Relaxed structures from a DFT study of Si(OEt)4 adsorbed on Ir(111), with a quarter layer of O in fcc hollows (2×2)

They can include metastable forms and reference structures, such as a clean host or a free molecule. Learned potentials proposed many of the starting structures, and made any amorphous part.

A slab (C8H20Ir64O8Si), relaxed in vdW-DF2 with the first 32 atoms held:
101
Lattice="11.2731 0 0 -5.6365 9.7628 0 0 0 33.2672" pbc="T T F"
Ir 0 1.627 5.198
Ir 2.818 1.627 5.198
Ir 5.637 1.627 5.198
Ir 8.455 1.627 5.198
Ir -1.409 4.068 5.198
Ir 1.409 4.068 5.198
Ir 4.227 4.068 5.198
Ir 7.045 4.068 5.198
Ir -2.818 6.509 5.198
Ir 0 6.509 5.198
Ir 2.818 6.509 5.198
Ir 5.637 6.509 5.198
Ir -4.227 8.949 5.198
Ir -1.409 8.949 5.198
Ir 1.409 8.949 5.198
Ir 4.227 8.949 5.198
Ir 1.409 0.814 7.499
Ir 4.227 0.814 7.499
Ir 7.045 0.814 7.499
Ir 9.864 0.814 7.499
Ir 0 3.254 7.499
Ir 2.818 3.254 7.499
Ir 5.637 3.254 7.499
Ir 8.455 3.254 7.499
Ir -1.409 5.695 7.499
Ir 1.409 5.695 7.499
Ir 4.227 5.695 7.499
Ir 7.045 5.695 7.499
Ir -2.818 8.136 7.499
Ir 0 8.136 7.499
Ir 2.818 8.136 7.499
Ir 5.637 8.136 7.499
Ir 0.004 -0.001 9.722
Ir 4.228 2.444 9.736
Ir 5.646 4.879 9.736
Ir -4.207 7.309 9.738
Ir -2.814 9.753 9.725
Ir 0.004 9.759 9.733
Ir 2.819 9.762 9.736
Ir 1.406 2.437 9.787
Ir 7.046 2.441 9.771
Ir -1.406 2.459 9.782
Ir -2.79 4.867 9.785
Ir -0.017 4.884 9.834
Ir 2.801 4.87 9.758
Ir -1.392 7.308 9.813
Ir 1.384 7.309 9.775
Ir 4.244 7.331 9.761
Ir 0.101 1.601 12.046
Ir 4.199 4.092 11.994
Ir 2.854 6.519 11.993
Ir -4.235 8.938 12.004
Ir 1.429 8.942 11.993
Ir 2.757 1.643 12.075
Ir 5.685 1.673 12.118
Ir 8.312 1.675 12.107
Ir -1.379 4.042 12.094
Ir 1.453 4.041 12.076
Ir 7.01 3.964 12.114
Ir -2.78 6.585 12.087
Ir 0.008 6.599 12.117
Ir 5.539 6.558 12.115
Ir 4.236 8.845 12.097
Ir -1.453 8.924 12.053
O 9.816 0.825 13.233
O 4.23 0.839 13.332
O 7.037 5.674 13.275
O -1.345 3.923 14.131
O 0.004 6.554 14.126
O 1.319 3.925 14.494
H 0.655 8.514 14.514
H 3.314 3.4 14.672
H 0.71 0.952 14.764
H 3.125 5.93 14.918
H -1.829 8.511 14.936
C 0.18 7.662 15.029
Si -0.204 3.75 15.268
C 2.56 3.87 15.307
H 4.202 9.715 15.628
C -1.149 8.081 15.673
C 0.431 1.029 15.817
C 3.007 5.254 15.769
H 0.875 7.313 15.8
H 5.601 8.695 16.017
O -0.201 2.313 16.078
H -1.623 7.212 16.129
H 2.376 3.207 16.156
C 5.122 9.66 16.211
H 3.976 5.167 16.27
H 1.352 0.985 16.411
H -0.959 8.835 16.443
O -0.374 4.861 16.477
H 2.288 5.69 16.464
H 4.874 9.72 17.273
C -0.307 4.564 17.904
H 0.65 4.083 18.133
H -1.102 3.861 18.162
H 0.336 6.573 18.417
H -1.418 6.336 18.476
C -0.454 5.868 18.684
H -0.39 5.667 19.756
